Relaxed structures: C2/m Nb6C5(11-1) on Pm-3m LaAlO3(110)

3 cells of Nb6C5(11-1) on 5 of LaAlO3(110), with [3-12] along [1-1-2]; the film is strained by +4.1% and −2.3% in the plane and −0.4% along its normal. The learned potential PET-MAD placed the film on the substrate, for up to three pairs of terminations. DFT then relaxed up to 6 Å on each side of the interface, with the rest of the substrate held and the rest of the film rigid, and the same atoms of each slab alone.

The interface (35 Al, 45 C, 35 La, 54 Nb and 105 O atoms), relaxed in r2SCAN+rVV10:
274
Lattice="-7.5497 5.3384 0 -3.7748 -10.6769 0 0 0 44.8" pbc="T T F"
O -9.436 -6.353 7.078
O -5.662 -6.353 7.078
O -9.436 -1.015 7.078
O -5.662 -1.015 7.078
O -1.887 -1.015 7.078
O -3.774 -8.148 7.979
La -7.549 -5.402 8.043
La -3.774 -5.402 8.043
O -7.549 -2.81 7.979
O -3.774 -2.81 7.979
La -7.549 -0.063 8.043
La -3.774 -0.063 8.043
O -7.549 2.529 7.979
O -3.774 2.529 7.979
La -7.549 5.275 8.043
Al -5.661 -7.852 8.152
Al -9.435 -2.514 8.152
Al -5.661 -2.514 8.152
Al -1.886 -2.514 8.152
Al -5.661 2.825 8.152
O -9.435 -4.06 9.287
O -5.661 -4.06 9.287
O -1.886 -4.06 9.287
O -5.661 1.278 9.287
O -1.886 1.278 9.287
O -5.662 -6.782 9.604
O -9.437 -1.443 9.604
O -5.662 -1.443 9.604
O -1.887 -1.443 9.604
O -5.662 3.895 9.604
O -3.775 -10.658 10.763
La -3.777 -8.03 10.788
Al -9.436 -5.335 10.762
O -7.549 -5.319 10.763
Al -5.661 -5.335 10.762
O -3.775 -5.319 10.763
Al -1.887 -5.335 10.762
La -7.551 -2.691 10.788
La -3.777 -2.691 10.788
O -7.549 0.019 10.763
Al -5.661 0.004 10.762
O -3.775 0.019 10.763
Al -1.887 0.004 10.762
La -7.551 2.647 10.788
La -3.777 2.647 10.788
O -5.662 -9.297 12.056
O -9.436 -3.958 12.056
O -5.662 -3.958 12.056
O -1.887 -3.958 12.056
O -5.662 1.38 12.056
O -9.435 -6.613 12.171
O -5.66 -6.613 12.171
O -9.435 -1.274 12.171
O -5.66 -1.274 12.171
O -1.885 -1.274 12.171
Al -5.662 -8.008 13.439
O -3.775 -8.008 13.439
La -7.55 -5.338 13.439
La -3.775 -5.338 13.439
Al -9.437 -2.669 13.439
O -7.55 -2.669 13.439
Al -5.662 -2.669 13.439
O -3.775 -2.669 13.439
Al -1.887 -2.669 13.439
La -7.55 0 13.439
La -3.775 0 13.439
La 0 0 13.439
O -7.55 2.669 13.439
Al -5.662 2.669 13.439
O -3.775 2.669 13.439
O -5.662 -6.673 14.773
O -9.437 -4.004 14.773
O -5.662 -4.004 14.773
O -1.887 -4.004 14.773
O -9.437 -1.335 14.773
O -5.662 -1.335 14.773
O -1.887 -1.335 14.773
O -5.662 1.335 14.773
O -1.887 1.335 14.773
O -5.662 4.004 14.773
La -3.775 -8.008 16.108
Al -9.437 -5.338 16.108
O -7.55 -5.338 16.108
Al -5.662 -5.338 16.108
O -3.775 -5.338 16.108
Al -1.887 -5.338 16.108
La -7.55 -2.669 16.108
La -3.775 -2.669 16.108
O -7.55 0 16.108
Al -5.662 0 16.108
O -3.775 0 16.108
Al -1.887 0 16.108
O 0 0 16.108
La -7.55 2.669 16.108
La -3.775 2.669 16.108
O -5.662 -6.673 17.442
O -9.437 -4.004 17.442
O -5.662 -4.004 17.442
O -1.887 -4.004 17.442
O -9.437 -1.335 17.442
O -5.662 -1.335 17.442
O -1.887 -1.335 17.442
O -5.662 1.335 17.442
O -1.887 1.335 17.442
O -5.662 4.004 17.442
Al -5.662 -8.008 18.777
O -3.775 -8.008 18.777
La -7.55 -5.338 18.777
La -3.775 -5.338 18.777
Al -9.437 -2.669 18.777
O -7.55 -2.669 18.777
Al -5.662 -2.669 18.777
O -3.775 -2.669 18.777
Al -1.887 -2.669 18.777
La -7.55 0 18.777
La -3.775 0 18.777
La 0 0 18.777
O -7.55 2.669 18.777
Al -5.662 2.669 18.777
O -3.775 2.669 18.777
O -9.409 -1.286 20.045
O -5.655 -1.268 20.047
O -9.402 -6.644 20.092
O -5.721 -6.641 20.098
O -9.448 -3.969 20.14
O -1.9 -1.33 20.104
O -5.658 -9.298 20.154
O -5.688 -3.954 20.154
O -1.827 -3.976 20.165
O -5.691 1.39 20.192
O -3.79 -5.314 21.315
La -3.805 -8.002 21.397
La -3.739 -2.72 21.395
La -7.56 -2.639 21.352
O -0.015 -0.024 21.367
O -3.738 0.073 21.405
La -7.545 2.658 21.391
La -3.784 2.669 21.389
Al -1.907 -5.359 21.492
Al -9.461 -5.331 21.483
Al -5.675 -5.324 21.496
O -7.573 -5.25 21.517
O -7.534 -0.059 21.525
Al -5.623 -0.019 21.5
Al -1.873 0.001 21.497
O -9.646 -1.458 22.606
O -5.405 -1.477 22.617
O -5.731 -6.728 22.735
O -5.695 3.921 22.718
O -1.843 -1.384 22.777
O -9.638 -4.057 22.862
O -5.486 -4.098 22.903
O -1.874 -4.083 22.932
O -5.628 1.212 22.97
O -1.892 1.269 22.962
O -7.55 -2.624 23.761
Al -5.672 -2.644 23.949
Al -5.817 -7.908 24.037
Al -9.433 -2.605 23.951
Al -1.74 -2.621 24.045
Al -5.659 2.724 24.015
La -3.715 -0.124 24.335
O -7.477 2.449 24.34
O -3.84 2.453 24.336
La -7.606 -5.067 24.433
La -7.566 -0.098 24.382
O -4.054 -8.013 24.48
La -3.882 -5.303 24.528
La -11.212 -5.151 24.47
O -3.529 -2.72 24.457
O -5.667 -1.275 25.126
O -9.462 -1.238 25.134
O -5.646 3.949 25.451
O -5.989 -6.565 25.553
O -1.57 -1.283 25.554
Nb -2.891 -2.705 26.645
Nb -7.328 2.614 26.632
Nb -4.118 2.636 26.581
Nb -4.742 -8.024 26.69
Nb -9.188 -2.673 26.654
Nb -6.006 -2.668 26.68
C -7.629 -4.039 27.029
C -8.918 1.225 26.984
C -5.761 1.274 26.996
C -2.628 1.256 26.98
C -10.776 -4.089 27.063
C -4.493 -4.08 27.065
Nb -6.102 -5.494 27.695
Nb -1.139 -0.132 27.718
Nb -9.272 -5.392 27.92
Nb -7.419 -0.113 27.897
Nb -4.256 -0.051 27.937
Nb -2.969 -5.41 27.952
C -7.797 -6.97 28.438
C -7.168 3.746 28.431
C -4.655 -6.949 28.487
C -9.032 -1.62 28.516
C -5.913 -1.58 28.484
C -2.765 -1.626 28.482
Nb -6.326 -8.363 29.133
Nb -3.116 -8.332 29.139
Nb -4.373 -2.993 29.143
Nb -5.635 2.387 29.116
Nb -7.564 -3.026 29.172
Nb -1.26 -2.994 29.155
C -9.219 -4.548 29.812
C -2.934 -4.535 29.834
C -4.188 0.807 29.822
Nb -7.782 -6.084 30.541
Nb -4.587 -6.08 30.504
Nb -5.839 -0.72 30.517
Nb -2.756 -0.746 30.544
Nb -7.101 4.604 30.488
Nb -9.039 -0.738 30.577
C -6.231 -7.458 31.162
C -3.097 -7.428 31.179
C -7.488 -2.119 31.186
C -4.355 -2.09 31.175
C -1.198 -2.113 31.172
C -5.607 3.251 31.166
Nb -9.146 -3.612 31.717
Nb -2.854 -3.612 31.717
Nb -4.112 1.726 31.717
Nb -4.728 -8.835 31.943
Nb -5.986 -3.497 31.943
Nb -7.244 1.842 31.943
C -10.791 -5.026 32.498
C -7.665 -4.995 32.496
C -4.5 -5.026 32.498
C -8.923 0.344 32.496
C -5.758 0.313 32.498
C -2.631 0.344 32.496
Nb -6.098 -6.374 33.117
Nb -7.356 -1.036 33.117
Nb -1.065 -1.036 33.117
Nb -9.316 -6.386 33.185
Nb -3.025 -6.386 33.185
Nb -4.283 -1.048 33.185
C -4.664 -7.908 33.857
C -5.922 -2.569 33.857
C -7.181 2.769 33.857
Nb -10.786 -4.131 34.528
Nb -7.573 -4.096 34.455
Nb -4.495 -4.131 34.528
Nb -8.832 1.243 34.455
Nb -5.753 1.208 34.528
Nb -2.54 1.243 34.455
C -9.224 -5.489 35.231
C -6.109 -5.461 35.21
C -2.933 -5.489 35.231
C -4.191 -0.15 35.231
C -7.367 -0.123 35.21
C -1.076 -0.123 35.21
Nb -4.61 -7.061 35.745
Nb -5.868 -1.722 35.745
Nb -7.127 3.616 35.745
Nb -7.756 -6.855 36.117
Nb -9.014 -1.517 36.117
Nb -2.723 -1.517 36.117
C -6.23 -8.387 36.53
C -7.489 -3.048 36.53
C -1.197 -3.048 36.53
C -3.141 -8.361 36.635
C -4.399 -3.023 36.635
C -5.658 2.315 36.635
Nb -9.073 -4.373 37.006
Nb -2.782 -4.373 37.006
Nb -4.04 0.965 37.006
Nb -4.835 -9.799 37.066
Nb -6.094 -4.461 37.066
Nb -7.352 0.878 37.066
C -7.624 -5.692 37.773
C -8.882 -0.353 37.773
C -2.591 -0.353 37.773

The strained slab of C2/m Nb6C5(11-1) alone (45 C and 54 Nb atoms), relaxed in r2SCAN+rVV10:
99
Lattice="-7.5497 5.3384 0 -3.7748 -10.6769 0 0 0 25.6" pbc="T T F"
Nb -9.134 -2.745 7.227
Nb -2.842 -2.745 7.227
Nb -4.101 2.594 7.227
Nb -4.739 -8.075 7.311
Nb -5.997 -2.736 7.311
Nb -7.255 2.602 7.311
C -10.755 -4.099 7.647
C -7.628 -4.102 7.626
C -4.464 -4.099 7.647
C -8.886 1.236 7.626
C -5.722 1.24 7.647
C -2.595 1.236 7.626
Nb -6.126 -5.542 8.339
Nb -7.384 -0.204 8.339
Nb -1.093 -0.204 8.339
Nb -9.242 -5.448 8.477
Nb -2.951 -5.448 8.477
Nb -4.209 -0.109 8.477
C -7.754 -7.014 9.057
C -4.616 -6.966 9.055
C -9.012 -1.675 9.057
C -2.721 -1.675 9.057
C -5.874 -1.628 9.055
C -7.132 3.711 9.055
Nb -3.075 -8.353 9.737
Nb -4.334 -3.015 9.737
Nb -5.592 2.324 9.737
Nb -6.273 -8.395 9.751
Nb -7.531 -3.057 9.751
Nb -1.24 -3.057 9.751
C -9.189 -4.577 10.395
C -2.898 -4.577 10.395
C -4.156 0.762 10.395
Nb -7.746 -6.11 11.127
Nb -4.546 -6.104 11.077
Nb -9.005 -0.772 11.127
Nb -5.805 -0.765 11.077
Nb -2.713 -0.771 11.127
Nb -7.063 4.573 11.077
C -6.195 -7.486 11.757
C -3.056 -7.455 11.756
C -7.453 -2.147 11.757
C -4.314 -2.116 11.756
C -1.161 -2.147 11.757
C -5.572 3.222 11.756
Nb -9.109 -3.645 12.299
Nb -2.817 -3.645 12.299
Nb -4.076 1.693 12.299
Nb -4.691 -8.868 12.525
Nb -5.949 -3.53 12.525
Nb -7.207 1.809 12.525
C -10.755 -5.059 13.08
C -4.463 -5.059 13.08
C -7.628 -5.028 13.078
C -8.886 0.31 13.078
C -5.722 0.28 13.08
C -2.595 0.31 13.078
Nb -6.061 -6.407 13.699
Nb -7.32 -1.069 13.699
Nb -1.028 -1.069 13.699
Nb -9.28 -6.42 13.767
Nb -2.988 -6.42 13.767
Nb -4.247 -1.081 13.767
C -4.627 -7.941 14.439
C -5.886 -2.602 14.439
C -7.144 2.736 14.439
Nb -7.537 -4.129 15.037
Nb -8.795 1.21 15.037
Nb -2.503 1.21 15.037
Nb -10.749 -4.164 15.11
Nb -4.458 -4.164 15.11
Nb -5.716 1.174 15.11
C -9.188 -5.522 15.813
C -6.072 -5.494 15.792
C -2.896 -5.522 15.813
C -7.33 -0.156 15.792
C -4.154 -0.184 15.813
C -1.039 -0.156 15.792
Nb -4.573 -7.094 16.327
Nb -5.832 -1.755 16.327
Nb -7.09 3.583 16.327
Nb -7.719 -6.888 16.699
Nb -8.977 -1.55 16.699
Nb -2.686 -1.55 16.699
C -6.194 -8.42 17.112
C -7.452 -3.081 17.112
C -1.16 -3.082 17.112
C -3.104 -8.395 17.217
C -4.363 -3.056 17.217
C -5.621 2.282 17.217
Nb -4.799 -9.832 17.648
Nb -6.057 -4.494 17.648
Nb -9.037 -4.406 17.588
Nb -2.745 -4.406 17.588
Nb -7.315 0.845 17.648
Nb -4.004 0.932 17.588
C -7.587 -5.725 18.355
C -8.845 -0.386 18.355
C -2.554 -0.386 18.355

The interface (35 Al, 45 C, 35 La, 54 Nb and 105 O atoms), relaxed in r2SCAN+rVV10:
274
Lattice="-7.5497 5.3384 0 -3.7748 -10.6769 0 0 0 44.8" pbc="T T F"
O -9.436 -6.353 7.254
O -5.662 -6.353 7.254
O -9.436 -1.015 7.254
O -5.662 -1.015 7.254
O -1.887 -1.015 7.254
O -3.774 -8.148 8.154
La -7.549 -5.402 8.219
La -3.774 -5.402 8.219
O -7.549 -2.81 8.154
O -3.774 -2.81 8.154
La -7.549 -0.063 8.219
La -3.774 -0.063 8.219
O -7.549 2.529 8.154
O -3.774 2.529 8.154
La -7.549 5.275 8.219
Al -5.661 -7.852 8.328
Al -9.435 -2.514 8.328
Al -5.661 -2.514 8.328
Al -1.886 -2.514 8.328
Al -5.661 2.825 8.328
O -9.435 -4.06 9.463
O -5.661 -4.06 9.463
O -1.886 -4.06 9.463
O -5.661 1.278 9.463
O -1.886 1.278 9.463
O -5.662 -6.782 9.78
O -9.437 -1.443 9.78
O -5.662 -1.443 9.78
O -1.887 -1.443 9.78
O -5.662 3.895 9.78
O -3.775 -10.658 10.938
Al -9.436 -5.335 10.938
O -7.549 -5.319 10.938
Al -5.661 -5.335 10.938
O -3.775 -5.319 10.938
Al -1.887 -5.335 10.938
O -7.549 0.019 10.938
Al -5.661 0.004 10.938
O -3.775 0.019 10.938
Al -1.887 0.004 10.938
La -3.777 -8.03 10.964
La -7.551 -2.691 10.964
La -3.777 -2.691 10.964
La -7.551 2.647 10.964
La -3.777 2.647 10.964
O -5.662 -9.297 12.232
O -9.436 -3.958 12.232
O -5.662 -3.958 12.232
O -1.887 -3.958 12.232
O -5.662 1.38 12.232
O -9.435 -6.613 12.346
O -5.66 -6.613 12.346
O -9.435 -1.274 12.346
O -5.66 -1.274 12.346
O -1.885 -1.274 12.346
Al -5.662 -8.008 13.614
O -3.775 -8.008 13.614
La -7.55 -5.338 13.614
La -3.775 -5.338 13.614
Al -9.437 -2.669 13.614
O -7.55 -2.669 13.614
Al -5.662 -2.669 13.614
O -3.775 -2.669 13.614
Al -1.887 -2.669 13.614
La -7.55 0 13.614
La -3.775 0 13.614
La 0 0 13.614
O -7.55 2.669 13.614
Al -5.662 2.669 13.614
O -3.775 2.669 13.614
O -5.662 -6.673 14.949
O -9.437 -4.004 14.949
O -5.662 -4.004 14.949
O -1.887 -4.004 14.949
O -9.437 -1.335 14.949
O -5.662 -1.335 14.949
O -1.887 -1.335 14.949
O -5.662 1.335 14.949
O -1.887 1.335 14.949
O -5.662 4.004 14.949
La -3.775 -8.008 16.283
Al -9.437 -5.338 16.283
O -7.55 -5.338 16.283
Al -5.662 -5.338 16.283
O -3.775 -5.338 16.283
Al -1.887 -5.338 16.283
La -7.55 -2.669 16.283
La -3.775 -2.669 16.283
O -7.55 0 16.283
Al -5.662 0 16.283
O -3.775 0 16.283
Al -1.887 0 16.283
O 0 0 16.283
La -7.55 2.669 16.283
La -3.775 2.669 16.283
O -5.662 -6.673 17.618
O -9.437 -4.004 17.618
O -5.662 -4.004 17.618
O -1.887 -4.004 17.618
O -9.437 -1.335 17.618
O -5.662 -1.335 17.618
O -1.887 -1.335 17.618
O -5.662 1.335 17.618
O -1.887 1.335 17.618
O -5.662 4.004 17.618
Al -5.662 -8.008 18.952
O -3.775 -8.008 18.952
La -7.55 -5.338 18.952
La -3.775 -5.338 18.952
Al -9.437 -2.669 18.952
O -7.55 -2.669 18.952
Al -5.662 -2.669 18.952
O -3.775 -2.669 18.952
Al -1.887 -2.669 18.952
La -7.55 0 18.952
La -3.775 0 18.952
La 0 0 18.952
O -7.55 2.669 18.952
Al -5.662 2.669 18.952
O -3.775 2.669 18.952
O -9.428 -6.607 20.225
O -5.68 -6.612 20.209
O -9.422 -1.267 20.182
O -5.652 -1.279 20.23
O -1.899 -3.952 20.349
O -1.908 -1.294 20.278
O -5.683 -9.302 20.37
O -9.448 -3.954 20.361
O -5.625 -3.952 20.363
O -5.656 1.397 20.371
La -3.766 -7.959 21.507
O -3.791 -10.664 21.647
O -3.755 -5.404 21.579
O -7.533 -5.263 21.637
La -7.502 -2.664 21.575
La -3.772 -2.68 21.604
Al -9.419 -0.029 21.633
O -7.543 0.042 21.557
La -7.561 2.651 21.587
La -3.808 2.669 21.571
Al -9.427 -5.373 21.66
Al -5.633 -5.354 21.656
Al -5.695 -0.033 21.68
O -3.811 0.034 21.686
Al -1.914 -0.025 21.705
O -9.305 -1.512 22.705
O -5.825 -6.823 22.761
O -5.592 -1.534 22.813
O -5.704 3.758 22.78
O -1.862 -1.463 22.934
O -1.926 -4.129 23.137
O -9.421 -4.296 23.189
O -5.387 -4.142 23.19
O -1.995 1.109 23.229
O -5.834 1.183 23.255
O -3.758 -8.068 23.867
Al -9.422 -2.69 24.004
Al -5.618 -8.003 24.069
O -7.549 -2.967 24.197
La -11.267 -5.283 24.342
Al -5.683 -2.675 24.28
Al -1.897 -2.718 24.255
Al -5.721 2.733 24.314
La -7.385 -5.377 24.534
La -4.042 0.068 24.506
O -3.783 2.513 24.492
O -7.667 2.922 24.602
La -3.738 -5.37 24.712
O -3.624 -2.328 24.658
La -7.704 0.062 24.775
O -5.491 -6.765 25.305
O -9.238 -6.438 25.31
O -9.489 -1.488 25.301
O -5.962 -1.241 25.305
O -1.888 -3.739 25.922
C -5.188 -3.816 26.303
C -6.114 1.556 26.316
C -3.742 -9.05 26.434
Nb -3.416 -2.519 27.012
Nb -4.718 3.018 26.988
Nb -9.773 -2.397 27.095
Nb -6.426 -2.263 27.147
Nb -7.772 2.919 27.06
Nb -5.249 -7.654 27.169
C -1.778 -0.988 27.423
C -6.861 -6.294 27.61
C -8.022 -0.962 27.638
C -3.651 -6.362 27.681
C -4.835 -1.039 27.687
C -6.189 4.271 27.773
Nb -3.877 -10.194 28.128
Nb -5.181 -4.815 28.114
Nb -6.284 0.55 28.123
Nb -3.22 0.3 28.401
Nb -8.317 -5.007 28.474
Nb -1.974 -5.03 28.457
C -7.853 1.849 28.928
C -5.348 -8.834 29.003
C -9.796 -3.463 29.042
C -6.615 -3.472 28.998
C -3.488 -3.478 28.95
C -4.714 1.897 28.969
Nb -6.921 -7.478 29.645
Nb -1.887 -2.152 29.578
Nb -8.166 -2.124 29.645
Nb -3.699 -7.438 29.72
Nb -4.933 -2.106 29.682
Nb -6.221 3.209 29.676
C -8.337 -5.903 30.344
C -9.592 -0.558 30.334
C -3.29 -0.577 30.318
Nb -6.681 -4.353 31.023
Nb -7.934 0.989 31.01
Nb -1.658 0.974 31.016
Nb -9.762 -4.348 31.098
Nb -3.47 -4.349 31.063
Nb -4.721 0.973 31.08
C -6.908 -8.362 31.684
C -3.776 -8.345 31.721
C -8.163 -3.016 31.693
C -5.026 -2.997 31.709
C -1.871 -3.016 31.66
C -6.284 2.333 31.712
Nb -8.4 -6.844 32.237
Nb -9.658 -1.506 32.237
Nb -3.366 -1.506 32.237
Nb -5.268 -6.96 32.463
Nb -6.526 -1.621 32.463
Nb -7.784 3.717 32.463
C -9.898 -5.449 33.003
C -6.766 -5.418 33.01
C -3.607 -5.449 33.003
C -8.024 -0.08 33.01
C -4.865 -0.111 33.003
C -1.733 -0.08 33.01
Nb -3.891 -9.402 33.659
Nb -5.149 -4.064 33.659
Nb -8.257 -4.045 33.704
Nb -1.966 -4.045 33.704
Nb -6.408 1.275 33.659
Nb -3.224 1.293 33.704
C -5.342 -7.872 34.373
C -6.601 -2.533 34.373
C -7.859 2.805 34.373
Nb -6.791 -6.327 35.019
Nb -3.688 -6.349 34.995
Nb -8.049 -0.988 35.019
Nb -4.947 -1.011 34.995
Nb -1.758 -0.989 35.019
Nb -6.205 4.328 34.995
C -3.897 -10.303 35.735
C -5.155 -4.964 35.735
C -8.339 -4.936 35.718
C -2.048 -4.936 35.718
C -6.413 0.374 35.735
C -3.306 0.403 35.718
Nb -5.405 -8.743 36.269
Nb -9.815 -3.475 36.347
Nb -3.524 -3.475 36.347
Nb -6.663 -3.405 36.269
Nb -7.921 1.933 36.269
Nb -4.782 1.863 36.347
C -6.955 -7.437 37.094
C -3.787 -7.433 37.107
C -8.213 -2.098 37.094
C -5.045 -2.095 37.107
C -1.921 -2.098 37.094
C -6.303 3.244 37.107
Nb -8.465 -6.054 37.465
Nb -5.308 -6.053 37.521
Nb -2.174 -6.054 37.465
Nb -6.566 -0.715 37.521
Nb -3.432 -0.715 37.465
Nb -0.275 -0.715 37.521

The strained slab of C2/m Nb6C5(11-1) alone (45 C and 54 Nb atoms), relaxed in r2SCAN+rVV10:
99
Lattice="-7.5497 5.3384 0 -3.7748 -10.6769 0 0 0 25.6" pbc="T T F"
C -3.767 -8.899 7.252
C -5.025 -3.561 7.252
C -6.283 1.778 7.252
Nb -5.254 -7.631 8.018
Nb -9.792 -2.357 7.954
Nb -3.501 -2.357 7.954
Nb -6.513 -2.293 8.018
Nb -7.771 3.046 8.018
Nb -4.759 2.981 7.954
C -6.851 -6.253 8.367
C -8.109 -0.915 8.367
C -1.818 -0.915 8.367
C -3.665 -6.318 8.517
C -4.923 -0.98 8.517
C -6.181 4.358 8.517
Nb -3.9 -10.083 8.904
Nb -5.159 -4.744 8.904
Nb -6.417 0.594 8.904
Nb -8.297 -4.951 9.267
Nb -2.006 -4.951 9.267
Nb -3.264 0.387 9.267
C -5.371 -8.743 9.803
C -9.806 -3.377 9.816
C -6.63 -3.405 9.803
C -3.515 -3.377 9.816
C -7.888 1.934 9.803
C -4.773 1.962 9.816
Nb -6.93 -7.385 10.498
Nb -3.725 -7.342 10.544
Nb -8.189 -2.047 10.498
Nb -4.983 -2.003 10.544
Nb -1.897 -2.047 10.498
Nb -6.241 3.335 10.544
C -8.358 -5.82 11.157
C -2.067 -5.82 11.157
C -3.325 -0.482 11.157
Nb -6.711 -4.285 11.838
Nb -7.97 1.054 11.838
Nb -1.678 1.054 11.838
Nb -9.79 -4.276 11.912
Nb -3.499 -4.276 11.912
Nb -4.757 1.062 11.912
C -6.934 -8.287 12.52
C -3.799 -8.265 12.543
C -8.193 -2.949 12.52
C -5.058 -2.927 12.543
C -1.901 -2.949 12.52
C -6.316 2.412 12.543
Nb -8.429 -6.765 13.069
Nb -9.687 -1.427 13.069
Nb -3.396 -1.427 13.069
Nb -5.297 -6.88 13.295
Nb -6.555 -1.542 13.295
Nb -7.813 3.797 13.295
C -9.927 -5.37 13.835
C -3.636 -5.37 13.835
C -6.795 -5.339 13.842
C -8.053 0 13.842
C -4.894 -0.031 13.835
C -1.762 -0.001 13.842
Nb -3.92 -9.323 14.491
Nb -8.286 -3.966 14.536
Nb -5.178 -3.984 14.491
Nb -1.995 -3.966 14.536
Nb -6.437 1.354 14.491
Nb -3.253 1.373 14.536
C -5.371 -7.792 15.205
C -6.63 -2.454 15.205
C -7.888 2.885 15.205
Nb -3.717 -6.27 15.827
Nb -4.976 -0.931 15.827
Nb -6.234 4.407 15.827
Nb -6.82 -6.248 15.851
Nb -8.078 -0.909 15.851
Nb -1.787 -0.909 15.851
C -3.926 -10.223 16.567
C -8.368 -4.856 16.55
C -5.184 -4.885 16.567
C -2.077 -4.856 16.55
C -6.442 0.454 16.567
C -3.335 0.482 16.55
Nb -5.434 -8.664 17.101
Nb -6.692 -3.326 17.101
Nb -7.95 2.013 17.101
Nb -9.844 -3.396 17.179
Nb -3.553 -3.396 17.179
Nb -4.811 1.943 17.179
C -6.984 -7.357 17.926
C -3.816 -7.354 17.939
C -8.242 -2.019 17.926
C -5.074 -2.015 17.939
C -1.951 -2.019 17.926
C -6.332 3.323 17.939
Nb -8.494 -5.974 18.297
Nb -2.203 -5.974 18.297
Nb -3.461 -0.636 18.297
Nb -5.337 -5.974 18.353
Nb -6.595 -0.636 18.353
Nb -0.304 -0.636 18.353
